Relaxed structures from a DFT study of the aqueous equilibrium [Zn(C2O4)(H2O)4] ⇌ [Zn(C2O4)(OH)(H2O)2]⁻ + H2O + H⁺; ligand, in any protonation state: oxalate

They can include metastable forms and fragments. Learned potentials proposed many of the starting structures.

A dissolved species (2 C, 6 H, 7 O and 1 Zn atoms, singlet), relaxed in B3LYP-D4 in a continuum of water:
16
pbc="F F F"
Zn -0.05 0.191 -0.211
O -0.693 -0.777 1.48
C -0.098 -1.891 1.68
O -0.299 -2.657 2.629
C 0.976 -2.282 0.596
O 1.126 -1.439 -0.358
O 1.596 -3.344 0.716
O -1.96 0.397 -0.967
O 0.688 0.92 -2.047
O 0.6 1.872 0.801
H 0.163 2.049 1.651
H -2.667 0.439 -0.302
H 1.647 0.816 -2.164
H 0.582 2.712 0.312
H 0.503 1.853 -2.244
H -2.116 1.14 -1.573

A dissolved species (2 C, 4 H, 6 O and 1 Zn atoms, singlet), relaxed in B3LYP-D4 in a continuum of water:
13
pbc="F F F"
Zn 0 -0.113 -0.533
O 0.513 1.403 0.632
C 0.32 1.133 1.876
O 0.546 1.899 2.813
C -0.253 -0.306 2.179
O -0.463 -1.049 1.149
O -0.464 -0.634 3.347
O -1.514 0.067 -1.835
O 1.441 -0.799 -1.745
H -2.301 0.544 -1.519
H 2.278 -1.057 -1.322
H -1.3 0.444 -2.707
H 1.198 -1.533 -2.335

A dissolved species (2 C, 6 H, 7 O and 1 Zn atoms, singlet), relaxed in B3LYP-D4 in a continuum of water:
16
pbc="F F F"
Zn -0.225 0.182 -0.008
O -0.107 -1.491 1.109
C 1.069 -1.997 1.174
O 1.374 -3.021 1.793
C 2.185 -1.212 0.386
O 1.784 -0.166 -0.229
O 3.346 -1.638 0.408
O 0.052 2.106 0.688
O -0.615 0.092 -2.036
O -2.273 0.373 0.45
H -0.684 2.73 0.574
H 0.845 2.565 0.364
H -1.347 0.638 -2.368
H 0.143 0.28 -2.614
H -2.773 1.014 -0.082
H -2.774 -0.457 0.391

A dissolved species (2 C, 8 H, 8 O and 1 Zn atoms, singlet), relaxed in B3LYP-D4 in a continuum of water:
19
pbc="F F F"
Zn -0.434 0.341 -0.041
O 1.05 -0.675 1.197
C 1.554 -1.185 0.153
O 1.064 -0.933 -0.988
C 2.77 -2.115 0.271
O 3.894 -1.576 0.129
O 2.517 -3.324 0.499
O 0.748 2.112 -0.256
O -1.456 1.365 1.478
O -1.532 0.971 -1.71
O -1.798 -1.296 0.102
H -1.842 0.253 -2.287
H 1.419 2.03 -0.954
H -2.27 0.928 1.779
H -2.672 -1.073 0.462
H -1.467 -2.02 0.659
H -1.078 1.6 -2.295
H -1.717 2.273 1.252
H 1.249 2.324 0.549

A dissolved species (2 C, 8 H, 8 O and 1 Zn atoms, singlet), relaxed in B3LYP-D4 in a continuum of water:
19
pbc="F F F"
Zn 0.629 -0.237 -0.015
O -0.966 -1.227 0.641
C -2.19 -0.827 0.627
O -3.149 -1.507 1.017
C -2.434 0.596 0.085
O -2.398 1.533 0.925
O -2.582 0.71 -1.161
O 2.494 -0.401 0.824
O 0.369 1.476 1.24
O 1.132 -1.857 -1.301
O 0.143 0.877 -1.686
H 2.912 0.42 1.136
H 3.163 -0.863 0.292
H 0.679 1.338 2.149
H -0.596 1.667 1.315
H 1.294 -2.698 -0.844
H 1.914 -1.714 -1.86
H 0.43 1.804 -1.636
H -0.843 0.91 -1.747

A dissolved species (2 C, 8 H, 8 O and 1 Zn atoms, singlet), relaxed in B3LYP-D4 in a continuum of water:
19
pbc="F F F"
Zn 0.108 -0.221 0.145
O -1.707 0.593 -0.421
C -1.608 1.542 -1.269
O -2.554 2.182 -1.749
C -0.141 1.901 -1.72
O 0.787 1.208 -1.182
O 0.025 2.808 -2.548
O 2.067 -0.889 0.663
O 0.319 1.058 1.898
O -0.811 -1.67 1.416
O 0.048 -1.743 -1.399
H 2.203 -1.042 1.613
H 2.327 -1.717 0.229
H -0.54 1.38 2.216
H 0.829 1.86 1.702
H -1.78 -1.594 1.439
H -0.53 -1.611 2.344
H 0.47 -2.585 -1.16
H 0.489 -1.461 -2.217

A dissolved species (2 C, 10 H, 9 O and 1 Zn atoms, singlet), relaxed in B3LYP-D4 in a continuum of water:
22
pbc="F F F"
Zn 0.414 -0.325 0.128
O -1.577 -0.788 0.077
C -2.627 -0.062 -0.011
O -3.787 -0.504 -0.091
C -2.416 1.465 -0.012
O -2.235 2.013 -1.133
O -2.387 2.035 1.111
O 0.344 1.087 -1.498
O 0.731 -1.712 1.739
O 0.776 -1.965 -1.219
O 0.225 1.199 1.613
O 2.531 0.05 0.146
H 1.501 -1.818 -1.848
H 1.198 -2.524 1.481
H 2.866 0.448 -0.674
H -0.673 1.604 1.622
H 0.51 0.657 -2.352
H 1.242 -1.346 2.479
H 0.003 -2.188 -1.763
H 3.079 -0.739 0.29
H -0.56 1.478 -1.569
H 0.844 1.936 1.485

A dissolved species with 12 outer waters (2 C, 32 H, 20 O and 1 Zn atoms, singlet), relaxed in B3LYP-D4 in a continuum of water:
55
pbc="F F F"
Zn 0.686 -0.563 -0.577
O -1.315 0.13 -0.659
C -1.484 1.258 -1.219
O -2.565 1.855 -1.347
C -0.181 1.922 -1.782
O 0.88 1.234 -1.647
O -0.25 3.052 -2.295
O 2.755 -1.098 -0.627
O 1.106 0.525 1.233
O 0.088 -2.287 0.544
O 0.495 -1.619 -2.419
H 3.163 -1.107 0.271
H 2.915 -1.974 -1.01
H 0.451 0.331 1.955
H 1.166 1.511 1.127
H -0.849 -2.167 0.833
H 0.596 -2.415 1.387
H 0.562 -2.588 -2.258
H 1.228 -1.383 -3.044
O 2.491 -0.842 -4.113
H 3.235 -1.463 -4.114
H 2.854 -0.007 -3.727
O 1.376 -2.464 2.924
H 1.609 -3.317 3.32
H 2.224 -1.988 2.761
O 2.123 4.232 -1.495
H 1.302 3.885 -1.919
H 2.829 3.692 -1.887
O 1.366 3.203 0.981
H 1.95 3.569 1.662
H 1.707 3.564 0.126
O -4.943 0.948 -0.236
H -4.071 1.202 -0.622
H -5.098 1.6 0.483
O 3.238 1.549 -2.904
H 2.383 1.52 -2.403
H 3.919 1.352 -2.244
O -2.351 -1.328 1.337
H -2.179 -0.689 0.605
H -3.319 -1.516 1.286
O 0.456 -4.195 -1.421
H 0.333 -3.667 -0.598
H 1.315 -4.632 -1.315
O -0.544 -0.367 3.203
H 0.039 -1.144 3.318
H -1.29 -0.705 2.654
O 3.331 -0.789 2.019
H 4.067 -0.321 2.442
H 2.611 -0.124 1.877
O -5.055 -1.529 0.889
H -5.053 -0.624 0.477
H -5.633 -1.452 1.663
O -5.386 2.804 1.815
H -4.957 2.542 2.645
H -6.326 2.881 2.044

A dissolved species (2 C, 5 H, 7 O and 1 Zn atoms, charge -1, singlet), relaxed in B3LYP-D4 in a continuum of water:
15
pbc="F F F"
Zn 0.231 0.573 -0.218
O -3.334 -1.433 -0.218
C -2.259 -0.838 -0.044
O -1.509 -0.364 -0.957
C -1.74 -0.63 1.428
O -0.635 0.004 1.536
O -2.407 -1.074 2.372
O 2.003 1.016 1.011
O 1.354 -1.052 -1.011
O 0.36 2.251 -1.139
H 2.275 0.285 1.588
H 2.797 1.241 0.498
H 0.952 -1.462 -1.795
H 2.268 -0.843 -1.266
H -0.356 2.327 -1.785

A dissolved species (2 C, 3 H, 6 O and 1 Zn atoms, charge -1, singlet), relaxed in B3LYP-D4 in a continuum of water:
12
pbc="F F F"
Zn -0.833 0.108 -0.391
O -0.138 -1.316 0.858
C 0.695 -0.86 1.718
O 1.263 -1.527 2.589
C 0.994 0.685 1.622
O 0.363 1.312 0.699
O 1.794 1.191 2.414
O 0.212 -0.311 -2.138
O -2.64 0.5 -0.751
H -0.019 0.241 -2.904
H 1.18 -0.261 -2.062
H -2.872 0.238 -1.654

A dissolved species (2 C, 7 H, 8 O and 1 Zn atoms, charge -1, singlet), relaxed in B3LYP-D4 in a continuum of water:
18
pbc="F F F"
Zn 0.415 -0.421 0.001
O -1.026 -1.291 1.274
C -2.099 -0.62 1.395
O -3.084 -0.939 2.082
C -2.149 0.732 0.588
O -1.11 1.003 -0.095
O -3.17 1.436 0.662
O 1.823 -1.76 0.129
O 1.23 0.819 1.719
O 1.493 0.939 -1.415
O -0.568 -1.337 -1.82
H 2.491 -1.611 -0.554
H 2.196 0.751 1.787
H 1.055 1.766 1.598
H 1.054 1.804 -1.452
H 2.399 1.133 -1.124
H 0.082 -1.732 -2.423
H -1.031 -0.671 -2.353

A dissolved species (2 C, 9 H, 9 O and 1 Zn atoms, charge -1, singlet), relaxed in B3LYP-D4 in a continuum of water:
21
pbc="F F F"
Zn 0.41 -0.371 0.824
O 0.38 0.513 -1.116
C -0.408 1.466 -1.414
O -0.361 2.621 -0.932
C -1.564 1.114 -2.375
O -2.391 0.274 -1.909
O -1.611 1.668 -3.494
O 2.606 -0.152 0.689
O 0.551 -1.238 2.567
O -1.767 -0.475 0.599
O 0.344 1.71 1.55
O 0.545 -2.244 -0.387
H 3.083 -0.94 0.996
H 0.134 2.25 0.749
H -2.101 -1.366 0.782
H -0.281 -1.679 2.787
H 0.626 -1.974 -1.317
H -2.054 -0.262 -0.337
H 2.898 -0.021 -0.227
H -0.388 1.864 2.168
H 1.348 -2.757 -0.203

A dissolved species with 12 outer waters (2 C, 29 H, 19 O and 1 Zn atoms, charge -1, singlet), relaxed in B3LYP-D4 in a continuum of water:
51
pbc="F F F"
Zn 0.792 -0.41 0.541
O -3.147 -1.521 0.543
C -1.984 -1.156 0.781
O -0.981 -1.367 0.026
C -1.664 -0.364 2.098
O -0.463 0.036 2.191
O -2.558 -0.182 2.938
O 2.339 -0.576 1.931
O 1.865 -1.897 -0.519
O 0.98 1.245 -0.474
H 2.252 0.091 2.661
H 3.214 -0.483 1.498
H 1.644 -2.002 -1.479
H 2.817 -1.658 -0.476
H 0.422 1.218 -1.277
O -5.21 -0.041 3.731
H -4.269 -0.124 3.461
H -5.303 -0.63 4.496
O 1.505 1.096 3.871
H 1.648 2.034 3.596
H 0.642 0.847 3.476
O -5.853 -1.238 1.265
H -5.801 -0.834 2.158
H -4.91 -1.334 1.019
O 1.872 3.685 2.999
H 2.789 3.829 2.72
H 1.348 3.64 2.154
O -0.415 1.162 -3.033
H -0.854 0.286 -2.967
H 0.462 0.96 -3.429
O 2.16 0.378 -3.912
H 2.659 0.697 -3.126
H 1.926 -0.552 -3.702
O -3.9 -2.442 -1.984
H -3.653 -2.135 -1.079
H -4.691 -1.931 -2.212
O 4.302 -0.681 0.005
H 5.237 -0.905 -0.114
H 4.115 0.097 -0.583
O 0.339 3.44 0.794
H 0.583 2.594 0.292
H 0.441 4.157 0.152
O 3.336 1.297 -1.539
H 3.69 2.198 -1.522
H 2.42 1.337 -1.088
O 1.187 -2.14 -3.152
H 1.346 -2.996 -3.577
H 0.204 -2.026 -3.114
O -1.373 -1.447 -2.648
H -1.223 -1.445 -1.67
H -2.283 -1.809 -2.721

A dissolved species with 12 outer waters (2 C, 31 H, 20 O and 1 Zn atoms, charge -1, singlet), relaxed in B3LYP-D4 in a continuum of water:
54
pbc="F F F"
Zn 1.008 -0.11 0.189
O -0.474 -0.871 1.563
C -1.545 -0.204 1.559
O -2.576 -0.474 2.215
C -1.55 1.072 0.647
O -0.438 1.363 0.125
O -2.609 1.712 0.478
O 2.498 -1.428 0.201
O 2.021 1.03 1.807
O 2.135 1.242 -1.265
O -0.056 -1.052 -1.448
H 2.521 -1.843 -0.676
H 2.97 0.989 1.582
H 1.78 1.988 1.725
H 1.782 2.164 -1.225
H 3.046 1.261 -0.912
H 0.54 -1.666 -1.938
H -0.413 -0.401 -2.101
O 1.059 -4.867 -0.68
H 1.575 -5.683 -0.763
H 1.35 -4.463 0.18
O -0.968 0.815 -3.259
H -0.063 0.977 -3.609
H -1.227 1.64 -2.794
O 1.311 3.655 1.497
H 2.014 4.283 1.724
H 1.173 3.761 0.526
O 1.828 -3.547 1.581
H 2.12 -2.704 1.1
H 2.637 -3.915 1.968
O -5.019 0.617 2.636
H -4.107 0.324 2.382
H -5.427 0.916 1.81
O 1.719 0.874 -3.964
H 1.985 0.981 -3.019
H 2.096 1.641 -4.42
O 4.351 0.422 0.295
H 3.771 -0.404 0.247
H 5.27 0.12 0.298
O 1.757 -2.863 -2.399
H 1.789 -3.162 -3.32
H 1.52 -3.662 -1.862
O -1.753 3.126 -1.795
H -2.411 3.744 -2.146
H -2.148 2.734 -0.977
O 0.902 3.711 -1.244
H -0.052 3.585 -1.472
H 1.216 4.447 -1.789
O -5.994 -1.688 3.779
H -6.588 -2.13 3.154
H -5.73 -0.847 3.33
O -3.352 -2.742 3.628
H -4.291 -2.473 3.721
H -2.954 -1.994 3.129

A dissolved species (2 C, 8 H, 8 O and 1 Zn atoms, singlet), relaxed in B3LYP-D4 in a continuum of water:
19
pbc="F F F"
Zn 0.175 -0.056 0.297
O -1.172 1.409 -0.265
C -1.466 1.399 -1.506
O -2.255 2.172 -2.068
C -0.743 0.293 -2.367
O 0.052 -0.471 -1.725
O -0.98 0.232 -3.582
O -1.375 -1.472 0.881
O 1.901 1.225 0.04
O 0.212 0.591 2.332
O 1.523 -1.652 0.742
H -2.222 -1.023 1.033
H -1.558 -2.117 0.179
H 2.275 1.18 -0.855
H 2.644 1.039 0.637
H -0.209 1.457 2.457
H -0.256 -0.008 2.936
H 1.135 -2.538 0.647
H 2.318 -1.66 0.184

A dissolved species (2 C, 6 H, 7 O and 1 Zn atoms, singlet), relaxed in B3LYP-D4 in a continuum of water:
16
pbc="F F F"
Zn 0.198 -0.198 0.05
O -3.634 0.843 0.586
C -2.418 0.721 0.406
O -1.776 -0.389 0.404
C -1.543 2.006 0.153
O -0.296 1.79 -0.028
O -2.093 3.114 0.144
O 0.468 -2.275 0.293
O 0.927 -0.263 -1.886
O 1.69 0.095 1.447
H -0.236 -2.816 -0.102
H 1.3 -2.641 -0.049
H 1.25 0.582 -2.24
H 1.625 -0.914 -2.067
H 2.372 -0.595 1.508
H 2.167 0.939 1.384

A dissolved species (2 C, 10 H, 9 O and 1 Zn atoms, singlet), relaxed in B3LYP-D4 in a continuum of water:
22
pbc="F F F"
Zn 0.151 -0.029 0.599
O -0.488 1.419 -0.757
C -0.217 1.274 -1.996
O 0.93 1.314 -2.491
C -1.407 0.914 -2.909
O -1.914 -0.225 -2.675
O -1.765 1.726 -3.788
O -0.801 -1.488 -0.613
O 2.054 -0.015 -0.383
O -1.666 0.13 1.714
O 0.887 -1.651 1.794
O 0.915 1.428 1.969
H 1.9 0.495 -1.217
H -1.562 0.174 2.678
H -0.206 -2.171 -0.959
H 1.877 1.546 1.9
H 1.522 -1.379 2.477
H 0.193 -2.135 2.271
H 0.746 1.243 2.907
H -1.24 -1.069 -1.416
H -2.275 -0.61 1.554
H 2.366 -0.891 -0.66

A dissolved species (2 C, 8 H, 8 O and 1 Zn atoms, singlet), relaxed in B3LYP-D4 in a continuum of water:
19
pbc="F F F"
Zn 0.105 -0.203 0.169
O -1.403 0.13 -1.207
C -1.573 1.359 -1.504
O -2.409 1.8 -2.305
C -0.618 2.375 -0.768
O 0.224 1.856 0.038
O -0.735 3.585 -1.007
O 1.637 -0.538 -1.348
O 1.726 -0.389 1.539
O -1.236 -0.081 1.868
O -0.264 -2.304 0.177
H -0.889 -2.576 -0.515
H 1.257 -0.872 -2.177
H 2.389 -1.054 1.288
H -1.229 0.796 2.285
H 0.528 -2.848 0.033
H 2.083 0.289 -1.596
H 1.46 -0.619 2.444
H -1.053 -0.707 2.587

A dissolved species with 12 outer waters (2 C, 32 H, 20 O and 1 Zn atoms, singlet), relaxed in B3LYP-D4 in a continuum of water:
55
pbc="F F F"
Zn 0.177 -0.862 0.229
O -1.517 -0.424 -0.935
C -1.658 0.791 -1.271
O -2.511 1.235 -2.058
C -0.632 1.781 -0.626
O 0.293 1.237 0.052
O -0.77 3.005 -0.806
O 1.338 -1.159 -1.547
O 1.98 -1.215 1.281
O -0.866 -0.646 2.121
O -0.311 -2.94 0.384
H -1.25 -3.055 0.081
H 0.843 -0.985 -2.392
H 2.607 -0.452 1.376
H -0.698 0.209 2.602
H 0.264 -3.454 -0.237
H 2.131 -0.559 -1.55
H 1.815 -1.561 2.173
H -0.51 -1.361 2.697
O 0.309 -2.928 3.095
H 0.066 -3.224 2.19
H -0.123 -3.547 3.702
O 0.07 -0.739 -3.892
H 0.399 -1.336 -4.581
H -0.916 -0.808 -3.938
O -2.905 -2.751 -0.444
H -2.588 -1.922 -0.865
H -3.25 -2.425 0.42
O 1.634 2.652 1.875
H 1.159 2.139 1.168
H 1.548 3.575 1.547
O -2.694 -0.741 -3.974
H -3.076 -1.545 -3.591
H -2.795 -0.055 -3.271
O 0.837 4.901 0.43
H 1.463 5.236 -0.23
H 0.288 4.238 -0.054
O 3.499 0.465 -1.424
H 3.335 1.306 -1.877
H 3.603 0.702 -0.473
O 1.49 -3.891 -1.419
H 2.302 -4.219 -1.004
H 1.635 -2.923 -1.549
O -0.429 1.68 3.432
H 0.347 2.117 3.005
H -0.17 1.542 4.356
O 3.628 0.928 1.3
H 3.059 1.685 1.594
H 4.444 0.968 1.821
O -2.66 4.54 -2.133
H -2.391 5.426 -1.846
H -2.026 3.934 -1.686
O -3.518 -1.463 1.942
H -2.597 -1.127 2.053
H -3.699 -1.972 2.747

A dissolved species (2 C, 5 H, 7 O and 1 Zn atoms, charge -1, singlet), relaxed in B3LYP-D4 in a continuum of water:
15
pbc="F F F"
Zn -0.49 0.325 -0.265
O -0.311 -0.117 1.79
C 0.859 0.079 2.252
O 1.22 -0.107 3.425
C 1.916 0.604 1.21
O 1.476 0.776 0.022
O 3.077 0.817 1.581
O -2.053 1.423 -0.444
O -0.035 0.486 -2.414
O -0.733 -1.758 -0.616
H -1.131 -2.237 0.13
H -0.763 0.214 -2.996
H -2.484 1.525 0.416
H -1.274 -1.986 -1.39
H 0.726 -0.044 -2.699

A dissolved species (2 C, 3 H, 6 O and 1 Zn atoms, charge -1, singlet), relaxed in B3LYP-D4 in a continuum of water:
12
pbc="F F F"
Zn 0.116 0.895 -0.278
O 1.223 -0.336 0.874
C 1.188 -1.554 0.476
O 1.765 -2.502 1.019
C 0.327 -1.822 -0.817
O -0.246 -0.792 -1.321
O 0.252 -2.972 -1.26
O -1.703 1.128 0.708
O 0.774 2.54 -0.914
H -1.99 0.357 1.227
H 0.05 3.173 -1.03
H -1.757 1.886 1.314

A dissolved species (2 C, 7 H, 8 O and 1 Zn atoms, charge -1, singlet), relaxed in B3LYP-D4 in a continuum of water:
18
pbc="F F F"
Zn -0.207 -0.497 -0.231
O 0.678 1.318 0.292
C 0.011 2.035 1.107
O 0.357 3.145 1.543
C -1.364 1.427 1.579
O -1.655 0.288 1.095
O -2.061 2.08 2.374
O 0.962 -1.37 1.512
O -0.947 -2.21 -0.787
O 1.591 -0.796 -1.512
O -1.117 0.647 -1.966
H 1.204 -2.298 1.362
H 2.339 -0.251 -1.219
H -1.774 -2.379 -0.316
H -0.557 1.392 -2.238
H 1.807 -0.911 1.644
H 1.92 -1.709 -1.481
H -1.188 0.089 -2.757

A dissolved species (2 C, 5 H, 7 O and 1 Zn atoms, charge -1, singlet), relaxed in B3LYP-D4 in a continuum of water:
15
pbc="F F F"
Zn -0.5 0.255 0.171
O 1.498 0.541 -0.125
C 2.27 -0.22 0.553
O 3.507 -0.207 0.511
C 1.544 -1.242 1.507
O 0.272 -1.183 1.499
O 2.235 -2.016 2.188
O -1.78 1.157 1.279
O -0.775 1.466 -1.666
O -1.214 -1.335 -1.039
H -1.551 -2.097 -0.54
H 0.045 1.923 -1.917
H -2.201 1.878 0.79
H -1.921 -1.094 -1.66
H -1.431 2.173 -1.552

A dissolved species with 12 outer waters (2 C, 29 H, 19 O and 1 Zn atoms, charge -1, singlet), relaxed in B3LYP-D4 in a continuum of water:
51
pbc="F F F"
Zn -0.876 -0.326 0.162
O 1.078 -0.6 -0.353
C 1.875 -1.076 0.52
O 3.103 -1.18 0.377
C 1.189 -1.556 1.842
O -0.069 -1.371 1.88
O 1.877 -2.074 2.736
O -2.034 0.766 1.287
O -0.868 1.06 -1.518
O -1.792 -1.883 -0.811
H -2.724 -2.056 -0.494
H 0.036 1.447 -1.655
H -2.505 1.413 0.739
H -1.833 -1.688 -1.776
H -1.473 1.825 -1.327
O -4.196 -2.346 0.252
H -4.095 -1.823 1.097
H -4.934 -1.931 -0.219
O 1.618 2.14 -1.833
H 1.705 2.707 -2.614
H 2.324 1.459 -1.931
O -2.487 3.076 -0.753
H -2.858 3.67 -1.421
H -1.884 3.637 -0.198
O -0.709 4.385 0.842
H -0.551 3.691 1.536
H -1.074 5.144 1.319
O -0.335 2.313 2.564
H -1.006 1.693 2.133
H -0.663 2.464 3.463
O 4.587 -2.555 2.966
H 3.632 -2.357 2.822
H 4.623 -2.947 3.851
O 3.54 0.095 -2.12
H 2.935 -0.435 -2.678
H 3.486 -0.348 -1.24
O -1.712 -2.327 3.828
H -1.757 -3.289 3.724
H -1.044 -2.03 3.16
O -3.724 -0.905 2.473
H -3.112 -0.232 2.046
H -3.116 -1.459 3.013
O 1.331 -1.546 -2.951
H 1.212 -1.268 -2.017
H 0.461 -1.352 -3.351
O -1.417 -0.874 -3.351
H -1.295 -0.03 -2.852
H -2.069 -0.689 -4.044
O 6.098 0.221 -3.161
H 5.187 0.184 -2.782
H 6.315 1.164 -3.184

A dissolved species with 12 outer waters (2 C, 31 H, 20 O and 1 Zn atoms, charge -1, singlet), relaxed in B3LYP-D4 in a continuum of water:
54
pbc="F F F"
Zn 0.722 -0.442 -0.834
O 1.003 1.639 -0.958
C 0.369 2.307 -0.092
O 0.635 3.472 0.265
C -0.837 1.565 0.578
O -0.878 0.314 0.383
O -1.661 2.225 1.241
O 2.058 -0.274 0.977
O 0.591 -2.409 -0.545
O 2.571 -0.528 -2.043
O -0.565 -0.4 -2.573
H 2.192 -1.185 1.332
H 3.245 0.012 -1.569
H -0.233 -2.77 -0.903
H -0.014 -0.42 -3.389
H 2.926 0.066 0.662
H 2.861 -1.474 -1.99
H -1.12 -1.217 -2.565
O -1.936 4.921 1.772
H -2.812 4.923 2.185
H -1.772 3.975 1.55
O -5.129 0.336 0.228
H -5.987 -0.054 0.45
H -4.77 0.683 1.086
O -2.114 -2.603 -2.08
H -2.536 -2.217 -1.269
H -2.845 -2.862 -2.659
O 1.395 -0.17 -4.504
H 1.607 -0.931 -5.065
H 1.978 -0.263 -3.715
O 1.233 1.339 3.085
H 1.526 0.764 2.34
H 1.787 1.068 3.831
O -3.105 -1.57 2.98
H -3.833 -2.135 3.279
H -3.079 -1.678 2
O 4.126 0.987 -0.33
H 3.901 1.949 -0.231
H 5.081 0.917 -0.189
O -3.841 1.123 2.516
H -3.587 0.218 2.804
H -3.031 1.484 2.081
O 3.402 3.61 0.014
H 3.641 4.157 -0.749
H 2.414 3.641 0.05
O 2.741 -3.218 -1.803
H 1.883 -3.017 -1.305
H 3.347 -3.571 -1.135
O 1.759 -2.887 1.739
H 2.46 -3.533 1.571
H 1.235 -2.834 0.879
O -2.973 -1.415 0.211
H -3.788 -0.868 0.111
H -2.245 -0.751 0.293
